Relaxed crystal structures

PuCl5 (C2/c), relaxed in r2SCAN+rVV10:
{"group": "C2/c", "cell": {"a": 12.308, "b": 6.264, "c": 9.547, "beta": 112.41}, "sites": [["Pu", "4a", 0, 0, 0], ["Cl", "4e", 0, 0.1924, 0.25], ["Cl", "8f", 0.0995, 0.3154, 0.9535], ["Cl", "8f", 0.1924, 0.1618, 0.6426]]}

PuGeO4 (I41/a), relaxed in r2SCAN+rVV10:
{"group": "I4_1/a", "origin": 2, "cell": {"a": 5.049, "c": 11.068}, "sites": [["Pu", "4b", 0, 0.25, 0.625], ["Ge", "4a", 0, 0.25, 0.125], ["O", "16f", 0.1581, -0.0052, 0.2078]]}

PuGeO4 (I41/a), relaxed in r2SCAN+U:
{"group": "I4_1/a", "origin": 2, "cell": {"a": 5.068, "c": 11.107}, "sites": [["Pu", "4b", 0, 0.25, 0.625], ["Ge", "4a", 0, 0.25, 0.125], ["O", "16f", 0.1573, -0.0055, 0.2069]]}

BaPuO3 (Pnma), relaxed in r2SCAN+rVV10:
{"group": "Pnma", "cell": {"a": 6.163, "b": 8.709, "c": 6.201}, "sites": [["Ba", "4c", 0.021, 0.25, 0.9985], ["Pu", "4b", 0, 0, 0.5], ["O", "4c", 0.4824, 0.25, 0.0742], ["O", "8d", 0.2813, 0.0359, 0.7216]]}

Ba3Pu2O7 (Cmc21), relaxed in r2SCAN+rVV10:
{"group": "Cmc2_1", "cell": {"a": 22.056, "b": 6.268, "c": 6.153}, "sites": [["Ba", "4a", 0, 0.2513, 0.77], ["Ba", "8b", 0.1889, 0.2638, 0.7392], ["Pu", "8b", 0.0988, 0.2482, 0.2541], ["O", "4a", 0, 0.1755, 0.2425], ["O", "8b", 0.1972, 0.3163, 0.2693], ["O", "8b", 0.1116, 0.0226, 0.9799], ["O", "8b", 0.0849, 0.4801, 0.5265]]}

Sr3Pu2O7 (Cmc21), relaxed in r2SCAN+rVV10:
{"group": "Cmc2_1", "cell": {"a": 21.051, "b": 6.008, "c": 6.169}, "sites": [["Sr", "4a", 0, 0.2611, 0.795], ["Sr", "8b", 0.1927, 0.2582, 0.6938], ["Pu", "8b", 0.1007, 0.248, 0.2461], ["O", "4a", 0, 0.1414, 0.197], ["O", "8b", 0.2003, 0.3466, 0.2939], ["O", "8b", 0.1224, 0.049, 0.9484], ["O", "8b", 0.0795, 0.4504, 0.5471]]}

KBa2Pu2O6F (Cmc21), relaxed in r2SCAN+rVV10:
{"group": "Cmc2_1", "cell": {"a": 22.424, "b": 6.226, "c": 6.123}, "sites": [["K", "4a", 0, 0.262, 0.77], ["Ba", "8b", 0.1887, 0.264, 0.7566], ["Pu", "8b", 0.1024, 0.2491, 0.2599], ["F", "4a", 0, 0.1614, 0.2369], ["O", "8b", 0.1979, 0.3084, 0.2644], ["O", "8b", 0.115, 0.0027, 1.0043], ["O", "8b", 0.0928, 0.4954, 0.5169]]}

CsBa2Pu2O6F (Cmcm), relaxed in r2SCAN+rVV10:
{"group": "Cmcm", "cell": {"a": 22.929, "b": 6.239, "c": 6.182}, "sites": [["Cs", "4c", 0, 0.2456, 0.25], ["Ba", "8g", 0.1893, 0.2351, 0.25], ["Pu", "8g", 0.106, 0.7495, 0.25], ["O", "8e", 0.1043, 0, 0], ["O", "8e", 0.3861, 0, 0], ["O", "8g", 0.1994, 0.7911, 0.25], ["F", "4c", 0, 0.7236, 0.25]]}

Ba4Pu2HfO10 (P21/c), relaxed in r2SCAN+rVV10:
{"group": "P2_1/c", "cell": {"a": 15.898, "b": 6.041, "c": 6.009, "beta": 101.15}, "sites": [["Hf", "2a", 0, 0, 0], ["Pu", "4e", 0.2766, -0.0001, 0.1402], ["Ba", "4e", 0.1298, -0.0042, 0.57], ["Ba", "4e", 0.4124, 0.0103, 0.7008], ["O", "4e", 0.0061, 0.2561, 0.2471], ["O", "4e", 0.1318, 0.9727, 0.0639], ["O", "4e", 0.2692, 0.1943, 0.4448], ["O", "4e", 0.2811, 0.8066, 0.8336], ["O", "4e", 0.4201, 0.0328, 0.222]]}

CuPuOS (P4/nmm), relaxed in r2SCAN+rVV10:
{"group": "P4/nmm", "origin": 2, "cell": {"a": 3.848, "c": 8.368}, "sites": [["Pu", "2c", 0.25, 0.25, 0.1516], ["Cu", "2b", 0.75, 0.25, 0.5], ["O", "2a", 0.75, 0.25, 0], ["S", "2c", 0.25, 0.25, 0.6686]]}
